Relaxed structures from a DFT study of interstitial H in amorphous InGaZnO4 of low density (5.53 g/cm³)

They can include metastable forms and reference structures, such as a clean host or a free molecule. Learned potentials proposed many of the starting structures, and made any amorphous part.

A periodic cell (24 Ga, 24 In, 96 O and 24 Zn atoms), relaxed in r2SCAN:
168
Lattice="13.0894 0 0 0 13.0894 0 0 0 13.0894" pbc="T T T"
In 1.351 7.42 0.009
In 1.107 0.275 0.102
O 7.687 2.337 0.136
Ga 9.475 2.517 0.072
O 7.973 9.583 0.135
Ga 4.017 0.844 0.19
Zn 3.539 4.143 0.215
O 9.759 4.362 0.27
O 9.733 6.963 0.257
In 9.734 10.803 0.333
O 11.607 12.005 0.33
In 13.004 10.3 0.531
O 4.65 2.474 0.784
O 1.76 3.498 0.826
Zn 11.462 7.592 0.821
O 4.273 10.476 0.841
O 12.944 6.173 0.985
O 5.315 7.98 0.951
Zn 5.798 11.692 1.088
O 1.508 8.924 1.344
Ga 6.429 2.137 1.355
Zn 2.592 11.037 1.45
O 2.929 0.067 1.488
O 10.403 1.853 1.509
Zn 7.211 8.605 1.543
O 11.231 9.473 1.508
O 0.115 1.085 1.717
O 4.143 5.263 1.925
In 9.28 5.72 1.958
Ga 5.545 6.45 1.982
O 9.262 12.057 1.971
O 6.179 0.389 2.074
O 7.385 6.645 2.054
O 0.811 11.441 2.077
In 11.212 0.009 2.192
Ga 1.011 2.597 2.241
Zn 4.689 9.306 2.422
O 6.556 10.429 2.414
O 12.68 3.673 2.796
Ga 10.975 2.884 2.924
O 6.106 3.2 2.871
Zn 4.103 3.449 2.865
In 12.869 5.735 3.017
O 10.965 6.86 2.966
Ga 8.07 11.286 3.097
Zn 1.645 8.656 3.249
Zn 2.717 0.435 3.418
O 9.819 4.232 3.365
O 3.124 9.917 3.376
O 2.424 2.389 3.452
O 4.877 7.423 3.566
In 11.137 9.682 3.563
Zn 3.308 6.139 3.733
O 1.506 6.758 3.671
O 9.03 9.838 3.663
Ga 5.893 0.214 3.84
Ga 0.374 11.432 3.818
O 11.658 11.704 3.763
O 11.225 1.357 3.949
O 0.289 9.623 4.443
O 4.277 12.734 4.381
O 7.36 12.319 4.513
Ga 6.61 3.226 4.608
O 3.763 4.416 4.627
O 1.658 12.335 4.72
Ga 10.932 6.779 4.876
O 7.547 7.703 4.925
O 8.264 2.491 5.001
Ga 5.783 8.112 5.033
O 12.433 5.753 5.127
In 3.526 10.888 5.133
O 5.875 1.583 5.194
O 10.671 8.558 5.309
Ga 8.823 8.946 5.255
O 5.375 9.862 5.426
Zn 2.465 3.251 5.524
O 6.415 4.78 5.494
In 9.461 4.032 5.577
O 9.472 6.039 5.599
Ga 11.31 1.235 5.768
Zn 1.169 6.326 5.811
In 7.966 0.718 6.005
O 11.12 3.058 6.148
Ga 4.615 5.342 6.092
O 3.081 6.585 6.055
Zn 6.725 10.964 6.227
Ga 0.723 9.574 6.32
O 2.644 1.603 6.415
O 9.896 0.283 6.49
O 5.53 7.008 6.549
In 4.503 0.801 6.616
In 7.565 6.238 6.581
O 2.572 9.594 6.551
O 8.268 9.968 6.624
O 12.777 1.061 6.818
O 1.315 4.424 6.78
O 0.358 7.866 6.842
In 1.374 12.984 6.751
O 3.436 12.099 6.965
Zn 3.776 7.999 7.119
O 13.082 11.102 7.055
O 6.45 12.71 7.089
In 12.463 4.038 7.291
O 4.287 4.225 7.466
O 8.607 4.472 7.613
O 11.583 5.815 8.019
O 8.433 7.3 8.119
Ga 12.265 7.513 8.146
Zn 2.563 4.55 8.332
Zn 8.898 9.173 8.291
Zn 9.591 0.16 8.432
O 4.683 9.104 8.445
In 3.403 10.722 8.487
In 11.547 11.041 8.51
O 8.056 1.389 8.55
O 11.056 8.879 8.551
O 4.981 1.346 8.692
Ga 6.539 0.36 8.846
O 9.413 11.208 8.75
O 1.38 0.114 8.928
Zn 12.777 1.154 8.89
In 9.683 5.875 8.898
O 12.206 2.974 9.097
Zn 8.108 3.315 9.123
Zn 4.907 3.372 9.087
O 11.267 0.004 9.294
O 1.753 10 9.426
O 2.402 6.193 9.512
O 3.022 3.191 9.682
O 0.01 7.443 9.836
In 2.963 1.168 9.917
O 6.494 4.021 9.907
Zn 1.851 8.196 9.907
Ga 5.747 8.693 9.899
O 7.576 9.115 10.047
O 6.612 12.119 10.07
O 3.633 12.161 10.072
O 5.274 6.958 10.347
O 9.651 4.26 10.352
Zn 0.628 5.648 10.478
O 12.259 10.772 10.464
In 1.085 11.662 10.55
In 8.405 11.043 10.572
Ga 11.301 3.34 10.658
O 10.154 6.926 10.719
In 11.581 8.712 10.739
Ga 6.195 5.438 11.027
Ga 3.492 6.276 11.079
Ga 5.088 11.74 11.119
O 5.168 9.91 11.19
O 0.104 0.396 11.34
O 12.437 4.562 11.433
O 9.921 9.674 11.525
In 11.181 12.992 11.478
O 10.568 1.996 11.704
O 7.733 6.118 11.729
O 2.909 8.013 11.67
In 8.517 8.11 11.809
O 4.599 5.061 11.95
Ga 9.554 5.522 11.936
O 9.25 12.318 11.918
O 2.744 1.087 11.998
O 1.883 5.65 12.117
O 12.681 8.486 12.493
O 1.475 11.326 12.583
O 5.318 12.77 12.612
Zn 4.281 9.011 12.667
Zn 0.415 4.513 13.028

A periodic cell (24 Ga, 1 H, 24 In, 96 O and 24 Zn atoms, charge -1), relaxed in r2SCAN:
169
Lattice="13.0894 0 0 0 13.0894 0 0 0 13.0894" pbc="T T T"
In 1.155 0.285 0.072
O 7.689 2.311 0.115
Ga 9.473 2.512 0.096
Zn 3.641 4.256 0.102
Ga 4.054 0.895 0.194
O 9.788 6.95 0.232
O 8.058 9.572 0.182
O 9.728 4.358 0.277
In 9.789 10.814 0.346
O 11.664 12.025 0.33
In 13.039 10.315 0.53
O 1.822 3.66 0.72
O 4.667 2.563 0.753
Zn 11.503 7.619 0.769
O 13.006 6.221 0.895
O 4.29 10.525 0.855
O 5.383 8.05 1.007
Zn 5.797 11.751 1.074
O 1.521 8.937 1.305
Ga 6.446 2.181 1.353
Zn 2.598 11.039 1.438
O 2.945 0.097 1.459
O 10.405 1.84 1.526
O 11.274 9.479 1.515
O 0.138 1.168 1.616
Zn 7.273 8.649 1.609
O 4.21 5.299 1.838
In 9.286 5.711 1.949
O 6.065 0.458 2.031
Ga 5.582 6.507 2.026
O 9.339 12.043 1.986
Ga 1.05 2.684 2.096
O 7.428 6.678 2.099
O 0.833 11.47 2.088
In 11.272 0.013 2.196
O 6.568 10.498 2.381
Zn 4.734 9.367 2.45
O 12.706 3.712 2.701
Zn 4.163 3.485 2.768
Ga 11.027 2.889 2.91
O 6.18 3.243 2.868
In 12.836 5.771 2.931
O 10.932 6.883 2.904
Ga 8.081 11.326 3.084
Zn 1.663 8.632 3.205
O 2.421 2.385 3.334
Zn 2.707 0.415 3.393
O 9.854 4.215 3.357
O 3.133 9.898 3.392
O 1.491 6.733 3.557
O 4.859 7.411 3.598
In 11.075 9.681 3.563
O 8.96 9.817 3.643
Zn 3.294 6.127 3.737
Ga 5.871 0.229 3.811
Ga 0.397 11.379 3.837
O 11.68 11.674 3.766
O 11.328 1.367 3.938
O 4.266 12.711 4.346
O 7.434 12.494 4.352
O 3.793 4.342 4.54
O 0.358 9.591 4.472
Ga 6.603 3.217 4.637
O 1.664 12.328 4.716
Ga 10.841 6.785 4.82
O 12.364 5.805 5.03
O 7.415 7.739 5.029
O 8.242 2.489 5.089
Ga 5.629 8.112 5.147
O 5.838 1.585 5.173
In 3.558 10.857 5.152
Zn 2.381 3.149 5.28
O 10.573 8.559 5.287
Ga 8.703 8.991 5.269
O 5.411 9.906 5.399
O 6.352 4.77 5.535
O 9.354 6.032 5.483
In 9.476 4.028 5.584
Zn 1.098 6.24 5.697
Ga 11.345 1.264 5.767
O 3.008 6.498 5.858
In 7.98 0.615 5.968
O 11.161 3.085 6.135
Ga 4.54 5.287 6.051
Ga 0.832 9.527 6.34
O 2.665 1.603 6.369
O 9.933 0.3 6.474
O 1.237 4.264 6.482
In 4.518 0.781 6.604
In 7.495 6.237 6.595
O 5.376 6.995 6.648
O 2.687 9.471 6.66
O 8.252 10.005 6.68
In 1.4 12.984 6.745
O 12.78 1.018 6.845
O 0.396 7.819 6.811
Zn 6.462 10.614 6.905
O 3.432 12.08 6.947
O 0.075 11.065 7.047
O 6.461 12.66 7.105
In 12.471 4.053 7.356
Zn 3.482 7.615 7.369
O 4.175 4.283 7.496
O 8.603 4.497 7.596
O 11.5 5.851 7.923
O 8.381 7.309 8.12
Ga 12.253 7.515 8.081
Zn 2.371 4.217 8.165
Zn 8.99 9.163 8.272
O 5.34 9.701 8.334
Zn 9.652 0.232 8.418
O 11.067 8.901 8.5
In 3.533 10.696 8.473
In 11.594 11.081 8.462
O 8.098 1.423 8.554
O 5.035 1.399 8.653
O 9.482 11.269 8.715
Ga 6.581 0.393 8.818
O 1.427 0.155 8.925
Zn 12.817 1.166 8.918
H 0.914 4.862 8.875
In 9.646 5.896 8.893
O 12.055 2.917 9.08
Zn 8.091 3.335 9.096
Zn 4.892 3.449 9.08
O 2.929 6.967 9.124
O 11.304 0.017 9.316
O 1.857 10.119 9.433
O 3.03 3.15 9.655
O 6.493 4.132 9.842
O 0.013 7.462 9.768
In 3.055 1.144 9.908
Zn 1.777 8.328 9.901
Ga 5.962 8.883 9.87
O 3.755 12.197 10.029
O 7.784 9.183 10.067
O 6.728 12.203 10.092
O 9.602 4.277 10.347
Zn 0.452 5.56 10.269
O 5.454 7.175 10.325
O 12.326 10.761 10.393
In 1.106 11.716 10.528
In 8.529 11.114 10.551
Ga 11.229 3.332 10.658
O 10.181 6.946 10.692
In 11.608 8.731 10.693
Ga 3.577 6.545 10.851
Ga 6.238 5.569 10.956
Ga 5.191 11.803 11.101
O 5.311 9.979 11.23
O 0.129 0.437 11.32
O 12.28 4.609 11.454
In 11.214 13.031 11.495
O 10.01 9.714 11.558
O 10.542 1.993 11.72
O 1.81 5.81 11.695
O 7.772 6.153 11.742
O 2.98 8.139 11.716
O 4.559 5.226 11.763
In 8.593 8.138 11.838
Ga 9.594 5.527 11.929
O 2.787 1.111 11.986
O 9.3 12.351 11.959
O 12.708 8.536 12.447
O 1.494 11.349 12.561
O 5.357 12.836 12.596
Zn 4.392 9.064 12.683
Zn 0.469 4.603 12.867
In 1.387 7.463 12.982

A periodic cell (24 Ga, 1 H, 24 In, 96 O and 24 Zn atoms, charge -1), relaxed in HSE06:
169
Lattice="13.0894 0 0 0 13.0894 0 0 0 13.0894" pbc="T T T"
In 1.152 0.281 0.07
O 7.691 2.295 0.142
Ga 9.466 2.512 0.099
Zn 3.666 4.26 0.109
Ga 4.042 0.894 0.182
O 9.787 6.934 0.215
O 8.095 9.544 0.183
O 9.7 4.356 0.261
In 9.787 10.812 0.335
O 11.648 12.019 0.334
In 13.018 10.317 0.55
O 4.669 2.553 0.735
O 1.831 3.657 0.72
Zn 11.489 7.612 0.791
O 13.026 6.235 0.901
O 4.278 10.528 0.866
O 5.381 8.055 1.03
Zn 5.771 11.763 1.079
O 1.502 8.95 1.308
O 2.936 0.098 1.446
Ga 6.43 2.171 1.357
Zn 2.573 11.029 1.411
O 10.419 1.84 1.514
O 11.267 9.48 1.539
O 0.142 1.169 1.601
Zn 7.266 8.643 1.592
O 4.23 5.293 1.841
In 9.274 5.686 1.929
O 6.051 0.455 2.038
Ga 5.585 6.509 2.038
O 9.35 12.031 1.982
Ga 1.052 2.683 2.086
O 7.429 6.657 2.087
O 0.821 11.47 2.097
In 11.27 0.018 2.189
O 6.574 10.501 2.365
Zn 4.726 9.379 2.453
O 12.706 3.714 2.686
Zn 4.156 3.496 2.784
Ga 11.03 2.891 2.9
O 6.162 3.214 2.883
In 12.851 5.766 2.923
O 10.921 6.819 2.864
Ga 8.069 11.343 3.068
Zn 1.649 8.641 3.209
O 2.412 2.384 3.333
O 9.83 4.188 3.345
Zn 2.702 0.408 3.386
O 3.135 9.883 3.418
O 1.493 6.734 3.551
O 4.871 7.395 3.611
In 11.043 9.739 3.566
O 8.948 9.859 3.671
Ga 5.854 0.233 3.816
Zn 3.296 6.138 3.759
Ga 0.402 11.383 3.845
O 11.688 11.695 3.765
O 11.326 1.375 3.931
O 7.431 12.514 4.333
O 4.259 12.69 4.33
O 0.36 9.609 4.486
O 3.783 4.346 4.556
Ga 6.583 3.208 4.651
O 1.656 12.334 4.729
Ga 10.825 6.77 4.771
O 12.363 5.825 5
O 7.422 7.73 5.032
O 8.216 2.49 5.12
O 5.813 1.577 5.176
Ga 5.638 8.103 5.152
O 10.562 8.543 5.227
In 3.568 10.851 5.16
Zn 2.371 3.14 5.283
Ga 8.7 8.987 5.265
O 5.41 9.892 5.411
O 6.344 4.76 5.548
O 9.362 6.008 5.475
In 9.475 4.011 5.578
Zn 1.089 6.243 5.702
Ga 11.351 1.269 5.758
O 3.004 6.499 5.87
In 7.987 0.603 5.95
O 11.163 3.087 6.136
Ga 4.535 5.289 6.064
Ga 0.833 9.534 6.345
O 2.672 1.596 6.378
O 9.93 0.32 6.464
O 1.212 4.252 6.486
In 4.521 0.786 6.621
In 7.505 6.221 6.582
O 5.382 6.989 6.643
O 2.683 9.49 6.675
O 8.254 9.975 6.69
In 1.407 12.987 6.749
O 12.779 0.998 6.837
O 0.391 7.83 6.817
Zn 6.47 10.609 6.911
O 3.442 12.087 6.94
O 0.071 11.057 7.069
O 6.492 12.666 7.102
In 12.46 4.05 7.367
Zn 3.482 7.618 7.375
O 4.168 4.301 7.513
O 8.616 4.494 7.591
O 11.511 5.847 7.937
O 8.378 7.276 8.112
Ga 12.257 7.513 8.087
Zn 2.364 4.179 8.162
Zn 8.992 9.128 8.273
Zn 9.667 0.231 8.408
O 5.341 9.727 8.356
O 11.06 8.884 8.498
In 3.545 10.727 8.477
In 11.588 11.061 8.463
O 5.067 1.405 8.631
O 8.119 1.425 8.58
O 9.495 11.268 8.699
Ga 6.606 0.4 8.813
O 1.427 0.139 8.935
Zn 12.803 1.147 8.905
H 0.91 4.876 8.863
In 9.653 5.889 8.882
O 12.063 2.912 9.082
Zn 8.088 3.342 9.094
Zn 4.894 3.437 9.074
O 2.938 7.007 9.145
O 11.305 13.086 9.335
O 1.914 10.153 9.486
O 3.032 3.11 9.644
O 6.489 4.145 9.841
O 0.016 7.479 9.77
In 3.051 1.122 9.912
Zn 1.777 8.356 9.909
Ga 5.968 8.902 9.881
O 3.83 12.233 9.992
O 7.793 9.186 10.066
O 6.769 12.217 10.093
O 9.617 4.288 10.341
Zn 0.462 5.572 10.273
O 5.455 7.2 10.34
O 12.339 10.711 10.359
In 8.555 11.109 10.527
In 1.064 11.709 10.537
Ga 11.239 3.34 10.659
O 10.178 6.945 10.678
In 11.604 8.716 10.698
Ga 6.23 5.584 10.943
Ga 3.576 6.574 10.866
Ga 5.232 11.822 11.09
O 5.34 10.002 11.245
O 0.11 0.411 11.335
O 12.305 4.593 11.449
O 10.015 9.713 11.547
In 11.196 13.059 11.51
O 10.535 2.005 11.719
O 1.805 5.846 11.703
O 7.767 6.168 11.723
O 2.981 8.152 11.745
O 4.555 5.243 11.752
In 8.611 8.137 11.826
Ga 9.574 5.529 11.916
O 9.309 12.332 11.946
O 2.772 1.087 11.978
O 12.688 8.548 12.461
O 1.46 11.35 12.567
O 5.349 12.843 12.592
Zn 4.408 9.08 12.685
Zn 0.492 4.626 12.87
In 1.371 7.492 12.981

A periodic cell (24 Ga, 24 In, 96 O and 24 Zn atoms), relaxed in r2SCAN:
168
Lattice="13.0894 0 0 0 13.0894 0 0 0 13.0894" pbc="T T T"
In 1.16 0.269 0.085
O 7.696 2.252 0.093
Ga 9.476 2.492 0.072
Zn 3.662 4.239 0.12
Ga 4.069 0.887 0.211
O 9.802 6.934 0.242
O 8.06 9.564 0.187
O 9.691 4.341 0.279
O 11.657 12.014 0.339
In 9.778 10.82 0.361
In 13.028 10.315 0.551
O 1.831 3.657 0.736
O 4.678 2.558 0.77
Zn 11.511 7.614 0.781
O 13.025 6.223 0.924
O 4.289 10.503 0.865
O 5.385 8.036 1.028
Zn 5.794 11.733 1.086
O 1.509 8.943 1.335
O 2.942 0.079 1.446
Ga 6.472 2.157 1.351
Zn 2.594 11.007 1.438
O 10.406 1.845 1.517
O 11.275 9.463 1.537
O 0.125 1.159 1.615
Zn 7.273 8.645 1.615
O 4.215 5.303 1.836
In 9.281 5.694 1.95
O 6.047 0.445 2.035
O 9.324 12.043 2.002
Ga 1.028 2.672 2.087
Ga 5.594 6.499 2.051
O 7.438 6.678 2.116
O 0.842 11.48 2.099
In 11.255 0.016 2.196
O 6.568 10.479 2.394
Zn 4.736 9.36 2.47
Zn 4.202 3.483 2.741
O 12.697 3.703 2.727
Ga 11.003 2.886 2.915
O 6.212 3.236 2.852
O 10.954 6.837 2.94
In 12.846 5.757 2.963
Ga 8.071 11.319 3.103
Zn 1.653 8.644 3.237
O 2.405 2.35 3.313
Zn 2.689 0.373 3.359
O 9.821 4.202 3.375
O 3.134 9.893 3.413
O 1.477 6.741 3.616
O 4.864 7.4 3.622
In 11.081 9.692 3.587
Zn 3.296 6.133 3.746
O 8.969 9.829 3.683
Ga 5.841 0.229 3.818
Ga 0.39 11.409 3.845
O 11.673 11.689 3.77
O 11.305 1.373 3.949
O 4.237 12.7 4.336
O 7.399 12.484 4.362
O 3.783 4.333 4.502
O 0.352 9.621 4.481
Ga 6.575 3.198 4.636
O 1.64 12.373 4.733
Ga 10.856 6.765 4.845
O 8.195 2.435 5.108
Zn 2.346 3.13 5.136
O 12.367 5.741 5.113
O 7.431 7.736 5.066
O 5.752 1.599 5.151
Ga 5.639 8.093 5.172
In 3.572 10.862 5.165
O 10.588 8.544 5.301
Ga 8.715 8.993 5.302
O 5.411 9.887 5.427
O 6.389 4.802 5.457
In 9.386 4.011 5.57
O 9.403 6.021 5.577
Zn 1.119 6.255 5.724
Ga 11.318 1.241 5.774
O 3.026 6.44 5.896
In 7.99 0.561 5.981
Ga 4.566 5.236 6.045
O 11.028 3.037 6.204
Ga 0.83 9.561 6.344
O 9.94 0.244 6.496
O 2.636 1.728 6.49
O 1.233 4.221 6.509
In 4.512 0.839 6.649
In 7.498 6.236 6.625
O 5.38 6.957 6.671
O 2.683 9.489 6.664
O 8.259 10.025 6.703
O 12.793 1.09 6.827
O 0.377 7.846 6.782
In 1.379 12.996 6.762
Zn 6.458 10.613 6.926
O 0.063 11.103 7.041
O 3.42 12.131 6.951
O 6.447 12.675 7.122
In 12.41 4.081 7.226
O 4.333 4.02 7.353
Zn 3.495 7.586 7.386
O 8.57 4.505 7.621
Zn 2.498 3.465 7.766
O 11.61 5.845 8.074
O 8.416 7.32 8.131
Ga 12.236 7.575 8.054
Zn 8.983 9.184 8.299
O 5.321 9.705 8.35
In 11.578 11.152 8.447
Zn 9.629 0.265 8.453
O 11.065 8.952 8.501
In 3.514 10.709 8.462
O 8.079 1.434 8.59
O 5.011 1.375 8.718
Ga 6.574 0.391 8.847
O 9.479 11.314 8.753
O 1.425 0.184 8.926
Zn 12.843 1.247 8.909
In 9.66 5.894 8.898
O 12.27 3.079 9.116
Zn 8.063 3.345 9.123
Zn 4.872 3.477 9.123
O 2.9 6.996 9.129
O 11.321 0.108 9.292
O 1.802 10.149 9.391
O 2.967 3.114 9.568
O 0.024 7.558 9.735
O 6.468 4.133 9.886
Zn 1.825 8.381 9.936
Ga 5.954 8.876 9.879
In 3.067 1.115 9.955
O 7.779 9.182 10.075
O 3.712 12.158 10.069
O 6.701 12.181 10.101
O 9.616 4.264 10.329
O 5.432 7.168 10.328
O 12.281 10.849 10.401
Zn 0.072 5.848 10.533
In 1.108 11.736 10.532
Ga 11.241 3.318 10.628
In 8.504 11.12 10.578
O 10.236 6.936 10.701
In 11.605 8.815 10.689
Ga 3.528 6.516 10.829
Ga 6.222 5.586 10.977
Ga 5.172 11.776 11.12
O 5.306 9.957 11.248
O 0.145 0.445 11.335
In 11.232 13.005 11.477
O 12.174 4.614 11.563
O 9.996 9.72 11.571
O 10.56 1.984 11.694
O 4.512 5.208 11.743
O 1.703 5.83 11.655
O 7.79 6.153 11.72
O 2.976 8.116 11.733
In 8.605 8.129 11.846
Ga 9.62 5.515 11.933
O 2.797 1.14 12.012
O 9.31 12.358 11.965
O 12.709 8.532 12.437
O 1.484 11.33 12.563
O 5.353 12.819 12.605
Zn 4.407 9.032 12.699
Zn 0.485 4.597 12.893
In 1.397 7.473 13.017

A periodic cell (24 Ga, 1 H, 24 In, 96 O and 24 Zn atoms, charge +1), relaxed in r2SCAN:
169
Lattice="13.0894 0 0 0 13.0894 0 0 0 13.0894" pbc="T T T"
Ga 9.454 2.465 0.045
O 7.681 2.211 0.088
O 8.016 9.527 0.149
Ga 4.002 0.829 0.168
Zn 3.69 4.151 0.243
O 9.785 6.908 0.249
O 9.667 4.309 0.272
In 9.753 10.781 0.327
In 0.903 13.077 0.318
O 11.673 12.004 0.354
In 12.99 10.196 0.503
O 1.818 3.424 0.568
O 4.684 2.455 0.66
Zn 11.508 7.53 0.811
O 4.306 10.437 0.845
O 13.064 6.15 0.964
O 5.354 7.956 1.015
Zn 5.789 11.678 1.043
Ga 6.42 2.115 1.311
O 1.484 8.88 1.335
O 2.857 0.034 1.361
Zn 2.588 10.868 1.408
O 10.425 1.837 1.471
O 11.236 9.431 1.477
Zn 7.261 8.565 1.569
O 0.092 1.089 1.828
O 4.168 5.248 1.937
In 9.297 5.68 1.948
O 6.102 0.37 2.016
O 0.823 11.427 2.013
O 9.248 12.031 1.953
Ga 1.101 2.599 2.098
Ga 5.574 6.439 2.067
O 7.42 6.615 2.104
In 11.134 0.003 2.221
O 6.561 10.42 2.388
Zn 4.753 9.305 2.462
O 12.767 3.678 2.668
Ga 11.071 2.878 2.847
O 6.106 3.199 2.816
Zn 4.11 3.46 2.931
O 11.05 6.861 2.944
In 12.909 5.712 3.016
Ga 8.076 11.235 3.085
O 2.537 2.335 3.217
Zn 1.643 8.632 3.249
Zn 2.73 0.413 3.339
O 9.929 4.223 3.331
O 3.128 9.881 3.35
In 11.15 9.636 3.546
O 4.887 7.389 3.646
O 9.035 9.773 3.623
O 1.494 6.757 3.714
O 11.642 11.68 3.723
Ga 5.889 0.173 3.788
Zn 3.303 6.164 3.815
Ga 0.362 11.456 3.764
O 11.195 1.388 3.948
O 0.279 9.647 4.387
O 4.269 12.705 4.351
O 7.372 12.313 4.465
Ga 6.618 3.211 4.556
O 3.718 4.401 4.655
O 1.653 12.352 4.66
Ga 10.952 6.75 4.856
O 8.27 2.488 4.955
O 7.47 7.748 5.003
O 5.884 1.563 5.117
In 3.499 10.851 5.121
O 12.429 5.687 5.156
Ga 5.692 8.109 5.175
O 10.666 8.524 5.301
Ga 8.815 8.93 5.251
O 9.421 6.028 5.449
O 5.368 9.892 5.43
In 9.477 4.024 5.511
O 6.406 4.758 5.462
Ga 11.308 1.268 5.76
Zn 1.194 6.368 5.833
In 7.997 0.698 5.939
Zn 2.643 3.399 5.974
O 3.121 6.614 6.048
Ga 4.649 5.337 6.064
O 11.077 3.06 6.239
Zn 6.739 10.954 6.223
Ga 0.703 9.615 6.274
O 9.913 0.294 6.491
In 4.527 0.748 6.514
O 2.671 1.6 6.489
In 7.592 6.228 6.563
O 2.521 9.621 6.551
O 8.339 10.046 6.586
O 5.548 6.943 6.672
O 0.285 7.905 6.746
In 1.364 12.98 6.7
O 12.804 1.104 6.765
O 3.418 12.105 6.943
O 1.304 4.561 6.954
O 13.056 11.151 7.002
O 6.47 12.725 7.046
In 12.429 4.142 7.264
O 4.156 4.18 7.385
O 8.603 4.511 7.573
Zn 3.777 7.621 7.572
O 11.546 5.884 8.042
O 8.493 7.355 8.052
Ga 12.199 7.594 8.054
Zn 8.916 9.237 8.263
Zn 9.591 0.238 8.442
In 3.356 10.653 8.396
O 8.045 1.433 8.537
Zn 2.54 4.716 8.494
O 11.057 8.98 8.529
O 4.718 9.107 8.457
In 11.551 11.15 8.473
O 4.99 1.377 8.609
Ga 6.548 0.382 8.8
Zn 12.77 1.263 8.783
O 9.425 11.299 8.758
O 1.328 0.159 8.895
In 9.637 5.901 8.911
Zn 4.895 3.418 9.022
O 12.265 3.085 9.131
Zn 8.081 3.351 9.085
O 2.841 6.579 9.19
O 11.295 0.109 9.279
O 1.721 10.033 9.435
In 3.014 1.179 9.631
O 3.024 3.235 9.678
O 0.023 7.514 9.722
O 6.459 4.097 9.837
Zn 1.87 8.232 9.898
Ga 5.811 8.755 9.899
O 7.639 9.153 10.027
O 6.603 12.147 10.033
O 3.585 12.176 10.014
O 9.598 4.243 10.308
O 5.368 7.04 10.407
O 12.25 10.884 10.449
In 1.132 11.72 10.549
Ga 11.215 3.291 10.625
Zn 13.072 5.856 10.604
In 8.411 11.085 10.57
O 10.229 6.916 10.711
In 11.599 8.817 10.68
Ga 6.214 5.479 11.021
Ga 3.513 6.359 10.968
Ga 5.059 11.751 11.044
O 5.22 9.939 11.204
O 0.186 0.382 11.476
O 9.939 9.685 11.518
In 11.238 12.963 11.453
O 12.109 4.595 11.604
O 10.535 1.941 11.667
O 1.667 5.746 11.698
O 7.792 6.108 11.69
O 2.96 8.027 11.706
O 2.828 1.248 11.826
In 8.569 8.092 11.798
O 4.547 5.115 11.884
Ga 9.624 5.486 11.936
O 9.299 12.307 11.934
H 2.4 2.101 12.022
O 12.68 8.415 12.42
O 1.486 11.193 12.554
O 5.242 12.751 12.557
Zn 4.396 8.972 12.677
Zn 0.451 4.522 12.926
In 1.389 7.404 13.027
